Relaxed surfaces of BaSrSi3O8 (P21/c)

Miller indices refer to the conventional cell with roughly a = 12.5 Å, b = 4.6 Å, c = 13.7 Å, beta = 99.5°. A slab's termination, or an adsorbate's site, needn't be the most stable one. Unless it was free, the lattice is the bulk crystal's, which may come from another functional.

A (21-2) slab (16 Ba, 128 O, 48 Si and 16 Sr atoms), relaxed in r2SCAN with the first 82 atoms held:
208
Lattice="15.5644 0 0 -7.2872 14.7907 0 0 0 29.4332" pbc="T T F"
O -0.004 6.621 12.191
O 10.797 5.19 12.292
Si 5.356 4.115 12.389
Si -4.364 12.75 12.407
O 4.359 7.76 12.53
Ba 5.693 10.077 12.498
O 7.871 0.439 12.693
O 0.851 1.084 12.701
Ba 9.151 2.786 12.727
Sr -1.551 10.819 12.661
Sr 1.962 3.496 12.822
Si -1.071 5.55 12.839
O 6.749 12.812 12.792
O -2.936 8.56 12.878
O -4.191 14.32 12.862
Sr 5.382 1.104 13.225
O 4.248 5.071 13.185
O 2.994 10.831 13.169
Si 1.128 13.84 13.208
Ba 13.758 1.814 13.32
O 6.493 3.516 13.347
O 8.873 6.579 13.255
O -0.527 4.161 13.355
Sr 1.609 8.572 13.386
Ba 9.929 9.314 13.549
O -4.302 11.63 13.517
Si 4.422 6.641 13.641
Si 1.989 0.485 13.658
O 4.825 14.2 13.755
O 0.061 12.77 13.856
O -1.65 6.439 14.093
Si -2.002 8.075 14.088
O -0.714 9.01 14.23
Si 6.04 13.199 14.218
O 2.862 1.652 14.313
O 2.293 14.005 14.339
O 10.87 1.641 14.442
O 7.243 9.028 14.422
O 5.815 6.678 14.49
Si 10.928 0.082 14.667
O 3.151 6.787 14.672
Si 9.24 6.051 14.766
O -5.834 14.137 14.761
O 7.067 14.247 14.944
O 9.298 4.492 14.991
O 5.639 11.896 15.011
O 1.742 4.481 15.12
O 10.589 6.92 15.095
Si 6.842 7.726 15.215
O -1.968 11.914 15.203
Si -0.68 12.85 15.345
O -1.033 14.485 15.34
O -2.744 8.154 15.577
O 8.057 6.724 15.678
Si 2.616 5.649 15.775
Si 8.46 14.283 15.792
O 1.619 9.294 15.916
Ba 2.953 11.611 15.884
Sr -4.291 12.352 16.047
O 5.131 1.972 16.078
O 13.675 2.617 16.086
Ba 6.411 4.319 16.113
O 0.356 1.063 16.248
Sr -0.778 5.03 16.208
Si 11.754 7.084 16.225
O 4.009 14.345 16.178
O 9.888 10.093 16.264
Si 5.675 0.583 16.594
Sr 2.642 2.637 16.611
O 1.508 6.604 16.571
O 6.133 8.112 16.641
O 0.254 12.364 16.555
Ba 11.018 3.348 16.706
O 3.753 5.049 16.733
O 12.298 5.695 16.741
Sr -1.131 10.105 16.772
Ba 7.189 10.847 16.935
O 8.523 13.164 16.903
Si -0.751 2.018 17.044
Si 1.682 8.174 17.027
O 9.372 0.943 17.141
O -2.679 14.303 17.242
O 12.902 4.445 7.691
O 8.268 1.759 7.998
O 10.183 3.766 8.09
Si -1.359 3.655 8.195
O 11.033 6.411 8.176
O 0.097 4.3 8.262
Si 11.347 4.887 8.364
O 2.756 9.39 8.376
O -3.726 9.754 8.543
O 14.058 2.172 8.609
O 4.337 11.645 8.558
O 2.923 4.546 8.691
Si 8.824 3.001 8.799
Ba 9.13 8.507 8.866
O -2.825 12.428 8.856
O 7.591 4.101 9.064
Si 3.861 10.178 9.142
Si -2.841 10.859 9.175
Si 1.505 4.119 9.261
O 6.887 6.735 9.448
O 3.117 13.953 9.439
Sr 4.04 2.329 9.467
Sr 0.664 9.424 9.496
O 9.379 10.893 9.493
Ba 11.795 1.408 9.649
O -0.389 7.234 9.645
O -3.983 14.729 9.713
Sr 8.149 0.139 9.777
Si 3.832 12.604 9.784
O 1.617 2.632 9.87
O 11.804 4.601 9.908
Sr 4.299 7.051 10.036
O 4.927 9.398 9.994
Si -2.819 13.671 10.016
Ba 0.739 0.266 10.095
Si 7.237 5.331 10.082
Ba -2.919 7.655 10.098
O -1.675 10.32 10.106
O 9.368 2.39 10.226
O -1.428 14.428 10.207
O 2.889 11.309 10.427
O 7.574 12.641 10.37
O 1.086 5.072 10.544
Si 0.679 6.656 10.681
O 1.942 7.63 10.821
Si 8.782 11.533 10.806
O 4.984 12.706 10.916
O 13.718 0.146 11.089
O 5.919 4.943 11.065
O 8.554 5.299 11.059
O 10.106 7.545 11.105
Si 6.437 13.358 11.284
O -3.073 12.653 11.365
Si 11.993 4.441 11.489
O -5.723 12.664 11.501
O -2.238 5.354 11.726
O 4.412 2.912 11.809
Si 9.604 6.241 11.841
O 0.792 10.428 11.768
O 12.046 2.911 11.863
O 8.27 10.469 11.884
Si 2.092 11.348 11.959
O 1.742 12.964 11.957
O 11.14 7.96 17.476
Si 10.79 9.576 17.474
O 4.612 10.455 17.55
O 0.192 3.222 17.624
O 8.123 3.222 17.57
Si 3.277 14.683 17.593
O 6.842 0.779 17.707
O -3.475 10.497 17.665
Si 8.176 1.693 17.944
O 3.04 8.26 17.932
Si 6.445 7.566 18.149
O 0.391 8.271 18.068
O 6.451 5.987 18.345
O 2.776 13.379 18.328
O 11.615 0.834 18.375
O 14.25 1.19 18.369
O 7.898 8.218 18.517
Si 4.099 9.391 18.628
O -4.625 13.294 18.613
Si -3.362 14.268 18.752
O 3.519 1.062 18.889
O 9.993 9.615 19.006
O 5.308 8.283 19.063
O 10.801 3.743 19.208
O -1.254 6.496 19.227
Ba 3.866 5.868 19.339
O -1.007 10.604 19.327
Ba 0.237 13.27 19.336
Si 12.932 0.802 19.351
Si 0.136 7.253 19.417
O 7.955 11.526 19.44
Sr 8.583 13.873 19.397
O 8.365 1.533 19.525
O 2.988 3.501 19.563
Si 9.049 8.32 19.649
Sr 12.02 5.994 19.656
O 1.3 6.195 19.72
Ba 8.374 4.726 19.784
O -2.293 13.69 19.788
O 3.503 10.031 19.94
Sr -3.347 11.5 19.937
Sr 0.565 3.805 19.966
O 9.764 6.971 19.995
O 5.994 14.19 19.985
Si 3.1 2.014 20.172
Si 0.158 10.065 20.259
Si 9.021 10.746 20.292
O 12.578 2.032 20.369
Si 11.345 3.132 20.634
O 0.142 8.496 20.577
Ba 3.752 12.417 20.567
O 1.681 1.587 20.742
O 6.111 3.961 20.824
O 8.544 9.279 20.875
O 1.043 11.17 20.89
Si 8.822 1.246 21.069
O -5.438 11.534 21.057
O 4.508 1.833 21.171
Si 5.963 2.478 21.238
O 9.986 2.367 21.343
O 1.848 14.513 21.257
O 11.901 4.374 21.435
O 7.267 1.689 21.743

A (111) slab (12 Ba, 96 O, 36 Si and 12 Sr atoms), relaxed in r2SCAN with the first 62 atoms held:
156
Lattice="13.3522 0 0 -0.5097 14.4097 0 0 0 29.2026" pbc="T T F"
O 5.342 0.618 12.25
O 1.911 4.804 12.234
Si 1.943 11.763 12.217
Si 6.099 14.047 12.181
O 5.733 12.417 12.273
O 11.204 2.455 12.902
O 10.303 5.065 12.879
Si 0.741 5.719 12.934
O 0.774 12.678 12.917
Si 9.938 3.435 12.97
Ba 12.57 9.17 13.039
O 7.748 0.098 13.203
O 1.075 7.237 13.2
O 9.412 11.12 13.233
O 3.234 12.105 13.164
Si 10.395 12.437 13.263
O 5.005 10.115 13.351
Si 4.792 11.678 13.397
O 5.505 4.747 13.498
Sr 6.717 2.359 13.715
Sr 8.7 7.078 13.654
O 11.82 11.883 13.832
Ba 3.03 0.444 13.864
O 1.075 2.282 13.953
O 9.902 13.731 14.021
O 7.706 9.374 14.073
O 0.466 4.932 14.345
Si -0.054 12.404 14.304
O 9.185 3.451 14.456
O 4.205 6.974 14.488
Si 9.087 10.067 14.482
Si 5.353 5.879 14.721
O 10.235 8.972 14.715
O 5.254 12.495 14.747
Si 1.142 3.542 14.898
O 0.621 11.014 14.858
O 6.733 6.572 15.13
O 4.538 2.215 15.182
O 0.012 13.664 15.25
Ba 11.919 1.093 15.338
O 2.619 4.063 15.37
Sr 5.739 8.868 15.548
Sr 7.723 13.587 15.488
O 8.934 11.199 15.704
Si 9.648 4.268 15.805
Si 4.044 3.509 15.94
O 9.435 5.831 15.852
O 7.201 1.438 15.999
O 11.205 3.841 16.039
O 5.027 4.826 15.969
O 0.012 8.709 16.002
Ba 1.869 6.776 16.164
Si 4.502 12.511 16.233
O 0.314 3.268 16.285
Si 0.347 10.227 16.268
O 4.136 10.881 16.324
O 3.235 13.491 16.301
O 8.706 3.529 16.93
O 9.607 0.918 16.953
Si 8.341 1.899 17.021
Si 12.496 4.183 16.985
O 12.529 11.142 16.968
O 6.821 14.104 8.174
O 6.445 2.258 8.411
Ba 5.173 9.61 8.386
Si 7.604 1.244 8.601
O 3.319 11.26 8.61
O 2.025 13.796 8.804
O 8.96 1.706 9.208
Si 3.171 12.671 9.228
O 7.745 6.744 9.257
O 6.334 11.609 9.322
O 10.93 12.425 9.255
Si 6.148 13.165 9.363
O 4.528 13.555 9.407
Sr 8.305 4.289 9.936
Ba 4.329 2.064 9.985
O 2.451 3.783 9.953
Sr 10.028 8.073 9.971
O 9.003 10.678 10.114
O 10.586 5.462 10.294
O 2.192 6.604 10.27
Si 10.467 11.197 10.284
O -0.169 13.173 10.275
Si 11.595 13.479 10.301
Si 1.255 13.899 10.263
O 11.817 0.596 10.437
O 5.795 8.352 10.432
Si 7.061 7.329 10.585
Si 2.631 5.168 10.738
O 11.523 10.097 10.659
O 6.782 14.02 10.651
O 2.331 12.656 10.815
O 1.978 0.806 11.083
O 4.222 5.39 11.229
Ba 0.148 2.725 11.328
O 6.075 3.467 11.298
Sr 9.624 0.79 11.477
O 8.182 8.102 11.465
O 6.736 6.013 11.58
O 10.685 12.63 11.587
Si 11.205 5.841 11.721
Sr 7.19 10.282 11.703
Si 5.596 4.872 11.856
O 1.65 10.262 11.948
O 8.776 2.991 11.969
O 12.773 5.375 11.981
O 11.023 7.392 12.064
Ba 3.308 8.129 12.086
Ba 11.131 7.817 17.116
O 3.417 8.554 17.138
O 1.666 10.571 17.222
O 5.664 12.955 17.233
O 12.789 5.684 17.255
Si 8.843 11.074 17.347
Sr 7.249 5.664 17.499
Si 3.235 10.105 17.481
O 3.754 3.316 17.616
O 7.703 9.933 17.623
Sr 5.325 0.746 17.726
O 6.257 7.844 17.737
O 8.365 12.479 17.904
Ba 0.939 13.221 17.874
O 10.218 10.556 17.973
O 12.971 0.73 18.12
O 12.109 3.29 18.387
O 2.916 5.849 18.543
Si 11.809 10.778 18.465
O 7.658 1.926 18.552
Si 7.378 8.617 18.618
O 3.132 0.94 18.766
O 8.644 7.594 18.77
Si 13.185 2.047 18.94
Si 2.844 2.467 18.902
O 1.256 2.773 18.928
Si 3.973 4.749 18.919
O 12.247 9.342 18.933
O 3.854 10.484 18.909
O 5.436 5.267 19.089
Sr 4.411 7.873 19.232
Ba 10.111 13.882 19.218
Sr 6.134 11.657 19.267
O 11.989 12.163 19.25
O 9.911 2.391 19.795
Si 8.292 2.781 19.839
O 3.509 3.521 19.947
O 8.105 4.337 19.88
O 6.695 9.202 19.945
Si 11.268 3.275 19.975
O 5.48 14.24 19.995
O 12.415 2.15 20.398
Si 7.345 0.293 20.602
O 11.121 4.686 20.592
Ba 9.266 6.336 20.816
O 7.995 13.688 20.792
O 7.618 1.842 21.029

A (111) slab (20 Ba, 160 O, 60 Si and 20 Sr atoms), relaxed in r2SCAN with the first 62 atoms held:
260
Lattice="13.3522 0 0 -0.5097 14.4097 0 0 0 37.3051" pbc="T T F"
Si 4.502 12.511 16.233
O 0.314 3.268 16.285
Si 0.347 10.227 16.268
O 4.136 10.881 16.324
O 3.235 13.491 16.301
O 8.706 3.529 16.93
O 9.607 0.918 16.953
Si 8.341 1.899 17.021
Si 12.496 4.183 16.985
O 12.529 11.142 16.968
Ba 10.973 7.633 17.09
O 1.637 10.569 17.215
O 12.83 5.701 17.251
O 7.815 9.584 17.284
Si 8.798 10.901 17.314
O 5.641 12.972 17.255
O 3.408 8.578 17.402
Si 3.195 10.142 17.449
O 3.908 3.211 17.55
Sr 7.103 5.541 17.706
Sr 5.12 0.822 17.766
O 10.223 10.346 17.884
Ba 0.924 13.317 17.915
O 12.83 0.745 18.004
O 6.109 7.837 18.124
O 8.305 12.194 18.072
O 12.221 3.396 18.396
Si 11.701 10.868 18.356
O 7.588 1.915 18.507
O 2.608 5.438 18.539
Si 7.49 8.531 18.533
Si 3.756 4.343 18.772
O 8.638 7.436 18.766
O 3.657 10.958 18.798
Si 12.897 2.005 18.949
O 12.377 9.478 18.909
O 2.941 0.679 19.233
O 5.136 5.036 19.181
O 11.767 12.128 19.301
O 1.022 2.527 19.421
Ba 9.812 13.966 19.39
Sr 6.126 12.051 19.539
Sr 4.142 7.332 19.599
O 7.337 9.663 19.755
Si 8.051 2.732 19.857
O 7.838 4.295 19.903
Si 2.447 1.972 19.991
O 3.43 3.29 20.021
O 9.608 2.305 20.09
O 11.768 7.173 20.054
O 5.095 14.312 20.05
Ba 0.272 5.24 20.215
O 12.069 1.732 20.337
Si 12.102 8.691 20.32
Si 2.905 10.974 20.284
O 2.54 9.344 20.375
O 1.638 11.955 20.352
O 7.109 1.993 20.981
Si 10.899 2.647 21.037
O 10.932 9.605 21.02
O 7.501 13.792 21.004
Si 6.744 0.363 21.072
O 6.795 13.803 8.211
Ba 5.375 9.3 8.356
O 3.332 10.877 8.588
O 1.937 13.388 8.7
O 6.537 1.953 8.822
Si 7.575 0.796 9.047
O 7.434 7.558 8.997
Si 3.096 12.294 9.155
O 10.802 12.313 9.207
Si 6.018 12.9 9.343
O 4.411 13.249 9.313
O 8.996 1.295 9.474
O 6.299 11.376 9.512
Sr 9.772 8.035 9.948
Ba 4.248 1.818 10.028
O 2.446 3.61 9.993
Sr 8.167 3.78 9.956
O 2.217 6.448 10.189
O 8.951 10.535 10.237
O -0.226 12.898 10.178
Si 11.57 13.315 10.241
Si 1.214 13.591 10.169
O 10.262 5.412 10.282
Si 10.422 11.068 10.253
O 11.866 0.431 10.485
Si 6.835 7.333 10.473
O 11.488 9.94 10.512
O 6.517 14.055 10.541
Si 2.556 5.018 10.746
O 6.54 5.709 10.741
O 5.516 8.274 10.66
O 2.288 12.345 10.762
O 1.929 0.542 10.918
Ba 0.157 2.516 11.322
O 5.933 3.29 11.43
O 4.053 5.214 11.485
O 10.755 12.422 11.535
O 7.93 7.782 11.583
Sr 9.73 0.666 11.709
Si 5.575 4.807 11.719
Si 10.977 5.774 11.665
O 12.549 5.28 11.849
Sr 7.088 10.136 11.773
O 8.726 2.872 12.074
O 1.653 4.724 12.143
O 10.846 7.323 12.059
Ba 3.235 7.96 12.053
O 1.671 10.068 12.114
Si 5.945 14.026 12.165
O 5.146 0.501 12.333
Si 1.98 11.58 12.262
O 5.697 12.388 12.258
Si 0.483 5.617 12.824
O 0.795 12.565 12.837
O 10.192 4.982 12.894
Ba 12.517 9.103 12.881
O 11.155 2.4 12.981
Si 9.892 3.385 13.047
O 7.655 0.089 13.105
O 0.817 7.123 13.169
O 9.447 11.076 13.23
O 3.233 12.081 13.172
Si 10.463 12.339 13.202
O 5.939 5.106 13.303
O 5.015 10.097 13.391
Si 4.784 11.648 13.418
Sr 6.638 2.383 13.727
Sr 8.754 7.063 13.791
O 9.938 13.706 13.788
O 11.854 11.842 13.852
Ba 2.974 0.351 13.955
O 1.045 2.214 13.958
O 7.696 9.414 14.176
O 0.302 4.822 14.27
Si -0.007 12.359 14.265
O 9.156 3.397 14.526
O 4.212 6.917 14.488
Si 9.1 10.077 14.528
Si 5.438 5.904 14.671
O 5.25 12.508 14.744
O 10.233 8.989 14.798
Si 1.091 3.519 14.857
O 0.666 11.006 14.866
O 4.441 2.12 15.204
O 0.068 13.659 15.157
Ba 11.936 1.086 15.329
O 2.58 4.048 15.327
O 6.724 6.624 15.297
Sr 7.676 13.578 15.487
Sr 5.688 8.853 15.585
O 5.093 4.671 15.748
O 8.957 11.251 15.714
Si 9.66 4.253 15.827
Si 3.997 3.464 15.91
O 9.46 5.814 15.893
O 7.197 1.416 16.007
O 11.211 3.813 16.044
O 0.016 8.707 16.03
Ba 1.82 6.77 16.096
Ba 9.426 6.104 21.209
O 11.229 4.166 21.275
O 0.035 9.06 21.261
O 4.049 11.458 21.298
O 1.786 7.06 21.412
Si 7.248 9.409 21.395
Si 1.586 8.62 21.478
O 2.288 1.623 21.591
O 6.152 8.203 21.557
Sr 5.558 4.02 21.72
Sr 3.06 13.705 21.818
O 4.521 6.25 22.009
O 8.665 8.825 21.978
Ba 12.661 11.788 21.976
O 6.805 10.753 22.101
O 10.668 13.625 22.148
O 10.579 1.867 22.439
Si 10.155 9.354 22.448
O 1.012 3.885 22.507
O 5.995 0.366 22.561
Si 5.807 6.969 22.634
Si 2.146 2.796 22.777
O 7.033 5.957 22.817
O 2.09 9.476 22.779
Si 11.252 0.514 23.04
O 10.943 8.051 23.035
O 3.55 3.46 23.129
O 10.2 10.659 23.347
Ba 8.271 12.522 23.35
O 12.744 1.031 23.453
Sr 2.491 5.81 23.514
O 0.798 13.577 23.517
Sr 4.608 10.491 23.578
Si 6.461 1.225 23.887
O 6.231 2.777 23.914
O 5.306 7.767 24.002
Si 0.783 0.534 24.103
O 8.012 0.792 24.133
O 1.799 1.798 24.075
O 10.428 5.75 24.136
O 3.591 12.784 24.2
Si 1.353 9.488 24.258
O 0.09 10.474 24.324
Ba 12.08 3.771 24.424
O 1.054 7.892 24.411
O 10.45 0.308 24.469
Si 10.762 7.257 24.481
O 5.548 0.485 25.047
Si 9.266 1.294 25.043
O 6.1 12.373 24.972
Si 4.791 13.258 25.14
O 9.575 2.805 25.191
O 0.4 5.55 25.246
O 9.593 8.149 25.162
O 2.519 10.002 25.231
Ba 8.011 4.913 25.252
Sr 4.157 2.737 25.532
O 12.049 7.594 25.456
Si 0.269 7.099 25.64
Si 5.671 8.067 25.586
Sr 1.515 12.208 25.596
O 3.316 5.092 25.722
O 0.491 0.451 25.77
O 7.192 7.66 25.82
O 5.313 9.583 25.875
Ba 11.089 10.357 25.983
O 9.316 12.331 26.387
O 8.958 0.529 26.543
O 5.73 4.599 26.645
O 4.706 7.165 26.564
Si 8.689 7.855 26.559
O 13.109 2.934 26.793
Si 4.41 5.54 26.832
O 12.731 12.442 26.82
O 4.219 13.228 26.764
O 0.983 7.462 27.024
Si 0.823 1.806 27.052
O 2.295 2.339 27.068
O 9.029 6.425 27.116
Si 9.522 13.693 27.136
Si 12.518 13.968 27.064
O 10.962 14.385 27.127
Sr 3.079 9.094 27.349
O 8.8 9.263 27.312
Ba 6.998 11.056 27.277
Sr 1.473 4.838 27.357
O 4.947 1.497 27.793
O 2.25 11.579 27.831
O 6.325 14.035 27.992
Si 4.718 14.384 27.963
O 0.443 0.561 28.098
Si 8.15 0.579 28.15
O 3.812 5.316 28.308
Si 3.671 12.078 28.258
O 4.708 10.92 28.483
O 8.799 13.895 28.605
O 7.913 1.996 28.717
Ba 5.871 3.573 28.949
O 3.94 13.48 29.095
